Relaxed structures: P-3m1 ZrTe2(0001) on Ia-3 Mg3P2(110)

15 cells of ZrTe2(0001) on 2 of Mg3P2(110), with [4-510] along [1-1-1]; the film is strained by +0.0% and −2.0% in the plane and +0.9% along its normal. The learned potential PET-MAD placed the film on the substrate, for up to three pairs of terminations. DFT then relaxed up to 6 Å on each side of the interface, with the rest of the substrate held and the rest of the film rigid, and the same atoms of each slab alone.

The interface (120 Mg, 80 P, 60 Te and 30 Zr atoms), relaxed in r2SCAN+rVV10:
290
Lattice="10.365 0 0 3.455 19.5445 0 0 0 46.08" pbc="T T F"
P 4.991 0.206 6.793
P 11.901 9.979 6.793
Mg 4.308 2.537 6.934
Mg 0.942 4.81 6.946
P 5.168 7.393 6.949
Mg 11.218 12.309 6.934
Mg 7.852 14.582 6.946
P 12.078 17.165 6.949
P 1.788 2.481 7.021
P 8.698 12.253 7.021
P 8.851 4.699 7.172
Mg 7.427 6.688 7.207
Mg 2.829 7.98 7.233
P 5.396 14.472 7.172
Mg 3.972 16.46 7.207
Mg 9.739 17.752 7.233
Mg 2.648 0.105 7.526
Mg 9.717 2.337 7.479
Mg 9.558 9.878 7.526
Mg 6.262 12.109 7.479
P 1.909 6.114 8.846
P 8.819 15.886 8.846
Mg 4.548 5.986 8.949
Mg 5.895 8.783 8.914
Mg 11.458 15.758 8.949
Mg 12.805 18.555 8.914
Mg 5.914 1.007 8.982
Mg 2.459 10.779 8.982
P 8.44 8.296 9.079
P 4.985 18.069 9.079
P 5.062 3.515 9.155
Mg 7.559 3.778 9.215
P 11.972 13.287 9.155
Mg 4.104 13.55 9.215
Mg 2.455 3.569 9.289
Mg 9.767 6.092 9.254
Mg 9.365 13.341 9.289
Mg 6.312 15.864 9.254
P 8.466 1.343 9.35
P 5.011 11.115 9.35
Mg 2.421 7.316 11.031
Mg 9.528 9.653 10.977
Mg 9.332 17.088 11.031
Mg 6.073 19.426 10.977
P 5.008 7.455 11.062
P 11.918 17.227 11.062
Mg 9.758 2.58 11.218
Mg 6.303 12.352 11.218
P 5.178 0.009 11.257
P 8.645 4.902 11.254
Mg 7.49 7.204 11.305
P 12.088 9.781 11.257
P 5.189 14.675 11.254
Mg 4.035 16.976 11.305
P 1.894 2.333 11.428
P 8.804 12.105 11.428
Mg 7.739 0.096 11.516
Mg 4.51 2.474 11.462
Mg 4.284 9.868 11.516
Mg 11.42 12.246 11.462
Mg 7.515 3.682 13.218
Mg 4.51 6.284 13.219
P 8.801 8.435 13.157
Mg 4.06 13.454 13.218
Mg 11.42 16.056 13.219
P 5.346 18.208 13.157
Mg 9.76 5.996 13.272
Mg 6.305 15.768 13.272
P 8.801 1.452 13.357
Mg 2.4 3.871 13.441
P 1.891 6.338 13.357
P 5.346 11.225 13.357
Mg 9.31 13.643 13.441
P 8.801 16.111 13.357
Mg 0.966 0.983 13.495
Mg 11.331 8.79 13.493
Mg 7.876 10.756 13.495
Mg 7.876 18.562 13.493
P 5.019 3.78 13.556
P 11.929 13.552 13.556
Mg 7.876 -0.001 15.197
Mg 4.421 9.771 15.197
P 8.474 5.002 15.272
Mg 7.739 7.52 15.251
P 5.019 14.774 15.272
Mg 4.284 17.292 15.251
Mg 4.284 2.156 15.418
Mg 11.194 11.928 15.418
P 1.727 2.443 15.472
Mg 9.536 2.73 15.527
P 5.183 7.329 15.472
P 8.637 12.215 15.472
Mg 6.081 12.502 15.527
P 12.092 17.101 15.472
Mg 5.944 4.887 15.748
Mg 2.626 7.139 15.693
P 1.891 9.657 15.672
Mg 12.854 14.659 15.748
Mg 9.536 16.911 15.693
P 8.801 19.429 15.672
P 8.801 1.106 17.388
Mg 2.489 3.903 17.449
P 5.346 10.878 17.388
Mg 9.399 13.675 17.449
Mg 1.055 1.015 17.504
Mg 9.399 5.869 17.451
Mg 7.965 10.787 17.504
Mg 5.944 15.641 17.451
P 5.019 3.434 17.588
P 8.474 8.32 17.588
P 11.929 13.206 17.588
P 5.019 18.092 17.588
Mg 6.305 1.204 17.727
Mg 5.855 8.374 17.725
Mg 10.97 8.662 17.672
Mg 2.85 10.977 17.727
Mg 12.765 18.147 17.725
Mg 7.515 18.434 17.672
P 1.564 6.223 17.788
P 8.474 15.995 17.788
Mg 6.081 4.79 19.428
Mg 2.626 14.562 19.428
Mg 9.31 2.413 19.483
P 1.564 2.558 19.504
Mg 5.855 12.185 19.483
P 8.474 12.331 19.504
Mg 2.85 7.458 19.649
Mg 9.76 17.23 19.649
P 5.182 0 19.704
P 8.637 4.886 19.704
P 1.728 9.772 19.704
P 5.183 14.658 19.704
Mg 4.06 2.314 19.758
Mg 10.97 12.087 19.758
P 5.346 7.214 19.904
Mg 7.965 7.36 19.925
P 12.256 16.986 19.904
Mg 4.51 17.132 19.925
Mg 11.194 4.982 19.979
Mg 7.739 14.755 19.979
P 5.379 3.564 21.582
P 12.261 13.333 21.601
Mg 6.331 1.107 21.732
Mg 1.07 1.375 21.678
Mg 10.951 8.547 21.677
Mg 2.844 10.877 21.748
Mg 7.949 11.156 21.681
Mg 7.503 18.335 21.677
P 8.816 1.474 21.802
P 1.899 6.341 21.797
P 5.331 11.24 21.837
P 8.802 16.106 21.806
Mg 5.861 8.772 21.884
Mg 12.779 18.548 21.905
Mg 7.903 3.93 22.003
Mg 4.42 5.866 21.966
P 8.458 8.66 22.012
Mg 4.423 13.705 21.98
Mg 11.335 15.662 21.979
P 5.012 18.42 22.007
Mg 4.281 2.627 23.62
Mg 11.114 12.366 23.603
P 5.017 0.114 23.716
Mg 1.048 4.864 23.671
P 11.89 9.868 23.745
Mg 7.9 14.649 23.662
P 1.746 2.42 23.931
Mg 7.723 7.042 23.915
P 5.175 7.398 23.962
Mg 2.61 7.611 23.986
P 8.572 12.176 23.957
Mg 4.283 16.871 23.958
P 12.076 17.17 23.995
Mg 9.498 17.404 23.996
Mg 9.572 2.248 24.149
P 8.872 4.822 24.219
Mg 9.369 9.76 24.233
Mg 6.061 12.029 24.181
P 5.351 14.557 24.213
Mg 5.962 19.54 24.246
Mg 11.283 15.513 25.656
Mg 6.038 1.063 25.819
Mg 4.474 5.798 25.775
P 1.993 5.959 25.793
Mg 3.874 13.395 25.839
P 8.805 15.742 25.806
P 5.065 3.41 25.87
Mg 6.024 8.893 25.851
P 11.801 13.128 25.895
P 8.439 8.352 26.047
Mg 2.207 10.705 26.038
P 5.038 18.15 26.038
Mg 13.004 18.715 25.951
Mg 2.545 3.5 26.106
Mg 7.532 3.682 26.064
Mg 9.944 6.385 26.075
P 8.468 1.35 26.16
P 4.737 11.004 26.19
Mg 9.273 13.269 26.164
Mg 6.375 16.11 26.17
Te 4.081 7.51 28.77
Te 11.458 10.142 28.795
Te 7.055 4.91 28.881
Te 7.799 8.82 28.934
Te 4.786 11.422 28.93
Te 8.444 12.765 28.882
Te 5.418 15.353 28.895
Te 12.748 17.969 28.943
Te 6.28 0.998 28.983
Te 9.965 2.287 28.954
Te 3.266 3.568 28.98
Te 10.667 6.182 28.955
Te 12.092 14.097 29.03
Te 9.099 16.694 29.023
Te 6.06 19.251 28.961
Zr 1.863 7.967 30.625
Zr 0.419 0.195 30.745
Zr 4.784 5.369 30.668
Zr 5.558 9.258 30.655
Zr 9.226 10.557 30.673
Zr 2.551 11.901 30.684
Zr 6.206 13.178 30.716
Zr 6.885 17.147 30.75
Zr 4.035 1.439 30.785
Zr 7.773 2.752 30.762
Zr 1.015 4.044 30.772
Zr 8.446 6.721 30.75
Zr 9.883 14.538 30.767
Zr 3.189 15.848 30.765
Zr 10.525 18.429 30.798
Te 2.565 5.831 32.434
Te 10.019 8.427 32.44
Te 3.293 9.691 32.416
Te 7.005 11.024 32.432
Te 8.54 0.627 32.545
Te 5.522 3.242 32.487
Te 9.192 4.535 32.546
Te 6.212 7.094 32.491
Te 10.666 12.305 32.472
Te 3.981 13.645 32.467
Te 7.624 14.927 32.514
Te 4.637 17.561 32.531
Te 1.843 1.92 32.577
Te 11.333 16.259 32.553
Te 8.302 18.851 32.581
Te 6.322 1.055 35.689
Te 10.007 2.358 35.689
Te 3.328 3.661 35.689
Te 7.013 4.964 35.689
Te 10.698 6.267 35.689
Te 4.019 7.569 35.689
Te 7.704 8.873 35.689
Te 11.389 10.175 35.689
Te 4.71 11.478 35.689
Te 8.395 12.781 35.689
Te 12.08 14.084 35.689
Te 5.4 15.387 35.689
Te 9.086 16.69 35.689
Te 12.771 17.993 35.689
Te 6.091 19.296 35.689
Zr 0.409 0.207 37.471
Zr 4.094 1.51 37.471
Zr 7.78 2.813 37.471
Zr 1.1 4.116 37.471
Zr 4.785 5.419 37.471
Zr 8.471 6.722 37.471
Zr 1.791 8.025 37.471
Zr 5.476 9.328 37.471
Zr 9.162 10.631 37.471
Zr 2.482 11.934 37.471
Zr 6.167 13.237 37.471
Zr 9.853 14.54 37.471
Zr 3.173 15.843 37.471
Zr 6.858 17.146 37.471
Zr 10.544 18.449 37.471
Te 8.541 0.644 39.26
Te 1.861 1.947 39.26
Te 5.546 3.25 39.26
Te 9.232 4.553 39.26
Te 2.552 5.856 39.26
Te 6.237 7.159 39.26
Te 9.923 8.462 39.26
Te 3.243 9.765 39.26
Te 6.928 11.068 39.26
Te 10.614 12.371 39.26
Te 3.934 13.674 39.26
Te 7.619 14.976 39.26
Te 11.305 16.279 39.26
Te 4.625 17.582 39.26
Te 8.31 18.885 39.26

The strained slab of P-3m1 ZrTe2(0001) alone (60 Te and 30 Zr atoms), relaxed in r2SCAN+rVV10:
90
Lattice="10.365 0 0 3.455 19.5445 0 0 0 24" pbc="T T F"
Te 6.332 1.028 6.798
Te 10.018 2.331 6.797
Te 3.338 3.634 6.799
Te 7.024 4.938 6.797
Te 10.71 6.24 6.798
Te 4.03 7.544 6.797
Te 7.715 8.846 6.797
Te 11.402 10.148 6.798
Te 4.722 11.451 6.797
Te 8.407 12.755 6.797
Te 12.093 14.057 6.798
Te 5.411 15.359 6.798
Te 9.097 16.663 6.798
Te 12.783 17.966 6.797
Te 6.102 19.269 6.798
Zr 0.416 0.163 8.586
Zr 4.1 1.467 8.586
Zr 7.786 2.768 8.585
Zr 1.105 4.073 8.587
Zr 4.793 5.374 8.585
Zr 8.478 6.679 8.586
Zr 1.8 7.981 8.586
Zr 5.484 9.284 8.586
Zr 9.171 10.587 8.586
Zr 2.492 11.889 8.585
Zr 6.178 13.192 8.585
Zr 9.863 14.495 8.587
Zr 3.184 15.798 8.587
Zr 6.868 17.102 8.587
Zr 10.553 18.404 8.585
Te 8.555 0.62 10.367
Te 1.875 1.921 10.367
Te 5.561 3.225 10.367
Te 9.245 4.527 10.368
Te 2.567 5.83 10.367
Te 6.252 7.134 10.368
Te 9.937 8.437 10.366
Te 3.258 9.739 10.369
Te 6.945 11.042 10.367
Te 10.63 12.345 10.368
Te 3.95 13.649 10.367
Te 7.635 14.951 10.368
Te 11.32 16.254 10.367
Te 4.64 17.559 10.369
Te 8.325 18.861 10.367
Te 6.325 1.061 13.633
Te 10.011 2.364 13.633
Te 3.331 3.667 13.633
Te 7.016 4.97 13.633
Te 10.702 6.273 13.633
Te 4.022 7.575 13.633
Te 7.707 8.879 13.633
Te 11.393 10.181 13.633
Te 4.713 11.484 13.633
Te 8.399 12.787 13.633
Te 12.084 14.09 13.633
Te 5.404 15.393 13.633
Te 9.089 16.696 13.633
Te 12.775 17.999 13.633
Te 6.095 19.302 13.633
Zr 0.413 0.213 15.415
Zr 4.098 1.516 15.415
Zr 7.783 2.819 15.415
Zr 1.104 4.122 15.415
Zr 4.789 5.425 15.415
Zr 8.474 6.728 15.415
Zr 1.795 8.031 15.415
Zr 5.48 9.334 15.415
Zr 9.165 10.637 15.415
Zr 2.486 11.94 15.415
Zr 6.171 13.243 15.415
Zr 9.856 14.546 15.415
Zr 3.177 15.849 15.415
Zr 6.862 17.152 15.415
Zr 10.547 18.455 15.415
Te 8.544 0.65 17.203
Te 1.865 1.953 17.203
Te 5.55 3.256 17.203
Te 9.235 4.559 17.203
Te 2.556 5.862 17.203
Te 6.241 7.165 17.203
Te 9.926 8.468 17.203
Te 3.247 9.771 17.203
Te 6.932 11.074 17.203
Te 10.617 12.377 17.203
Te 3.938 13.68 17.203
Te 7.623 14.982 17.203
Te 11.308 16.285 17.203
Te 4.629 17.588 17.203
Te 8.314 18.891 17.203

The interface (120 Mg, 80 P, 60 Te and 30 Zr atoms), relaxed in r2SCAN+rVV10:
290
Lattice="10.365 0 0 3.455 19.5445 0 0 0 46.08" pbc="T T F"
P 1.97 6.042 6.697
P 8.88 15.814 6.697
P 8.541 8.316 6.885
P 5.086 18.088 6.885
Mg 5.913 1.076 6.987
P 4.918 3.377 6.963
Mg 2.458 10.848 6.987
P 11.828 13.149 6.963
P 8.389 1.398 7.118
Mg 4.399 5.837 7.083
Mg 6.279 9.114 7.082
P 4.934 11.17 7.118
Mg 11.309 15.609 7.083
Mg 13.189 18.886 7.082
Mg 9.985 6.368 7.229
Mg 6.53 16.14 7.229
Mg 2.368 3.721 7.349
Mg 9.278 13.493 7.349
Mg 7.32 3.669 7.446
Mg 3.865 13.441 7.446
Mg 9.5 9.647 8.723
Mg 6.045 19.419 8.723
Mg 2.407 7.288 8.831
P 5.074 7.511 8.838
Mg 9.317 17.06 8.831
P 11.984 17.283 8.838
Mg 9.743 2.533 9.007
Mg 7.602 7.211 9.031
Mg 6.288 12.305 9.007
Mg 4.147 16.983 9.031
P 8.752 4.895 9.052
P 12.049 9.751 9.098
P 5.297 14.667 9.052
P 8.594 19.523 9.098
Mg 7.687 0.139 9.342
P 1.855 2.284 9.305
Mg 4.47 2.453 9.344
Mg 4.232 9.912 9.342
P 8.765 12.056 9.305
Mg 11.38 12.225 9.344
Mg 4.535 6.312 11.036
P 8.79 8.423 11.012
Mg 11.445 16.084 11.036
P 5.335 18.195 11.012
Mg 7.545 3.701 11.064
Mg 9.771 6.023 11.149
Mg 4.09 13.473 11.064
Mg 6.316 15.795 11.149
P 8.79 1.45 11.203
P 1.907 6.345 11.203
P 5.335 11.223 11.203
P 8.817 16.117 11.203
Mg 2.387 3.877 11.29
Mg 11.293 8.777 11.349
Mg 9.297 13.649 11.29
Mg 7.838 18.549 11.349
Mg 0.948 0.952 11.357
P 5.031 3.797 11.392
Mg 7.858 10.724 11.357
P 11.941 13.569 11.392
Mg 7.876 -0.001 13.033
Mg 4.421 9.771 13.033
P 8.474 5.002 13.108
Mg 7.739 7.52 13.087
P 5.019 14.774 13.108
Mg 4.284 17.292 13.087
Mg 4.284 2.156 13.254
P 1.727 2.443 13.308
P 5.183 7.329 13.308
Mg 11.194 11.928 13.254
P 8.637 12.215 13.308
P 12.092 17.101 13.308
Mg 9.536 2.73 13.363
Mg 6.081 12.502 13.363
Mg 2.626 7.139 13.529
P 1.891 9.657 13.508
Mg 9.536 16.911 13.529
P 8.801 19.429 13.508
Mg 5.944 4.887 13.584
Mg 12.854 14.659 13.584
P 8.801 1.106 15.224
P 5.346 10.878 15.224
Mg 1.055 1.015 15.34
Mg 2.489 3.903 15.285
Mg 9.399 5.869 15.287
Mg 7.965 10.787 15.34
Mg 9.399 13.675 15.285
Mg 5.944 15.641 15.287
P 5.019 3.434 15.424
P 8.474 8.32 15.424
P 11.929 13.206 15.424
P 5.019 18.092 15.424
Mg 10.97 8.662 15.508
Mg 7.515 18.434 15.508
Mg 6.305 1.204 15.563
P 1.564 6.223 15.624
Mg 5.855 8.374 15.561
Mg 2.85 10.977 15.563
P 8.474 15.995 15.624
Mg 12.765 18.147 15.561
Mg 9.31 2.413 17.319
P 1.564 2.558 17.34
Mg 6.081 4.79 17.264
Mg 5.855 12.185 17.319
P 8.474 12.331 17.34
Mg 2.626 14.562 17.264
P 5.182 0 17.54
P 8.637 4.886 17.54
Mg 2.85 7.458 17.485
P 1.728 9.772 17.54
P 5.183 14.658 17.54
Mg 9.76 17.23 17.485
Mg 4.06 2.314 17.594
Mg 10.97 12.087 17.594
P 5.346 7.214 17.739
P 12.256 16.986 17.739
Mg 11.194 4.982 17.815
Mg 7.965 7.36 17.761
Mg 7.739 14.755 17.815
Mg 4.51 17.132 17.761
Mg 1.055 1.398 19.518
P 5.346 3.549 19.456
Mg 10.97 8.568 19.517
Mg 7.965 11.17 19.518
P 12.256 13.322 19.456
Mg 7.515 18.34 19.517
Mg 6.305 1.11 19.571
Mg 2.85 10.882 19.571
P 8.801 1.452 19.655
P 1.891 6.338 19.655
Mg 5.855 8.757 19.739
P 5.346 11.225 19.655
P 8.801 16.111 19.655
Mg 12.765 18.53 19.739
Mg 7.876 3.904 19.792
Mg 4.421 5.869 19.794
Mg 4.421 13.676 19.792
Mg 11.331 15.642 19.794
P 8.474 8.666 19.855
P 5.019 18.438 19.855
Mg 0.94 4.878 21.478
Mg 11.195 12.406 21.546
Mg 7.861 14.658 21.493
P 4.998 0.118 21.555
Mg 4.274 2.635 21.552
P 11.927 9.895 21.564
Mg 7.741 7.016 21.719
Mg 4.259 16.8 21.723
P 1.717 2.436 21.755
P 5.194 7.343 21.753
Mg 2.638 7.624 21.812
P 8.643 12.207 21.78
P 12.081 17.121 21.75
Mg 9.528 17.404 21.83
Mg 9.523 2.247 22.033
P 8.794 4.753 21.971
Mg 6.085 12.034 22.005
P 5.343 14.538 21.968
Mg 9.384 9.751 22.058
Mg 5.913 19.53 22.083
P 1.909 5.994 23.648
Mg 5.955 1 23.716
Mg 2.568 10.804 23.689
P 8.797 15.753 23.681
Mg 4.536 5.901 23.785
Mg 5.931 8.775 23.772
Mg 11.411 15.706 23.78
Mg 12.78 18.555 23.794
P 5.042 3.445 23.897
P 8.454 8.282 23.95
P 11.97 13.24 23.888
Mg 2.416 3.486 24.009
Mg 9.377 13.283 24.006
Mg 4.093 13.589 24.034
P 4.931 18.036 23.96
Mg 7.526 3.829 24.07
Mg 9.78 6.06 24.07
Mg 6.313 15.874 24.067
P 8.492 1.366 24.217
P 5.106 11.149 24.183
Mg 9.655 9.792 25.483
Mg 2.598 0.016 25.558
Mg 2.471 7.435 25.573
Mg 9.298 17.087 25.745
Mg 9.924 2.781 25.828
P 4.981 7.438 25.782
Mg 6.508 12.556 25.792
P 11.809 17.202 25.785
P 1.764 9.806 25.879
P 8.539 19.481 25.852
P 8.716 4.899 26.016
P 5.253 14.665 26.012
Mg 3.825 16.643 25.989
P 1.907 2.311 26.125
Mg 4.386 2.374 26.149
Mg 7.401 6.94 26.051
Mg 7.571 0.002 26.191
Mg 4.282 9.812 26.228
P 8.9 12.055 26.175
Mg 11.457 12.263 26.218
Te 8.274 7.695 28.942
Te 5.276 10.315 28.931
Te 12.636 12.915 28.895
Te 9.656 15.542 28.9
Te 0.249 1.19 29.027
Te 7.611 3.795 29.038
Te 0.918 5.067 28.989
Te 8.966 11.639 29.048
Te 5.973 14.247 29.014
Te 3.041 16.858 29.023
Te 6.68 18.14 28.972
Te 3.945 2.51 29.075
Te 4.591 6.375 29.053
Te 1.599 8.978 29.081
Te 10.423 19.484 29.077
Zr 11.864 15.098 30.73
Zr 2.47 0.729 30.819
Zr 9.825 3.355 30.818
Zr 3.132 4.657 30.839
Zr 6.799 5.936 30.802
Zr 10.516 7.206 30.79
Zr 3.806 8.534 30.812
Zr 7.538 9.873 30.77
Zr 11.16 11.151 30.778
Zr 4.51 12.502 30.758
Zr 8.197 13.769 30.764
Zr 5.273 16.332 30.807
Zr 8.899 17.67 30.768
Zr 6.197 2.079 30.884
Zr 12.676 18.978 30.858
Te 9.733 9.385 32.549
Te 6.718 12.015 32.519
Te 10.451 13.358 32.538
Te 3.722 14.625 32.526
Te 11.139 17.216 32.537
Te 4.714 0.269 32.572
Te 8.408 1.591 32.639
Te 1.704 2.881 32.594
Te 5.372 4.23 32.634
Te 9.05 5.509 32.588
Te 2.368 6.818 32.609
Te 6.074 8.137 32.563
Te 3.066 10.749 32.55
Te 7.49 15.941 32.591
Te 4.508 18.516 32.621
Te 0.245 1.148 35.77
Te 3.93 2.451 35.77
Te 7.616 3.754 35.77
Te 0.936 5.057 35.77
Te 4.621 6.36 35.77
Te 8.307 7.663 35.77
Te 1.627 8.966 35.77
Te 5.312 10.268 35.77
Te 8.998 11.572 35.77
Te 2.318 12.874 35.77
Te 6.003 14.177 35.77
Te 9.689 15.48 35.77
Te 3.009 16.783 35.77
Te 6.694 18.086 35.77
Te 10.38 19.389 35.77
Zr 2.472 0.692 37.552
Zr 6.158 1.995 37.552
Zr 9.843 3.298 37.552
Zr 3.163 4.601 37.552
Zr 6.849 5.904 37.552
Zr 10.534 7.207 37.552
Zr 3.854 8.51 37.552
Zr 7.54 9.813 37.552
Zr 11.225 11.116 37.552
Zr 4.545 12.419 37.552
Zr 8.231 13.722 37.552
Zr 11.916 15.025 37.552
Zr 5.236 16.328 37.552
Zr 8.922 17.631 37.552
Zr 12.607 18.934 37.552
Te 4.706 0.256 39.341
Te 8.391 1.559 39.341
Te 1.711 2.861 39.341
Te 5.397 4.165 39.341
Te 9.082 5.468 39.341
Te 2.402 6.77 39.341
Te 6.088 8.073 39.341
Te 9.773 9.376 39.341
Te 3.093 10.679 39.341
Te 6.779 11.982 39.341
Te 10.464 13.285 39.341
Te 3.784 14.588 39.341
Te 7.47 15.891 39.341
Te 11.155 17.194 39.341
Te 4.475 18.497 39.341
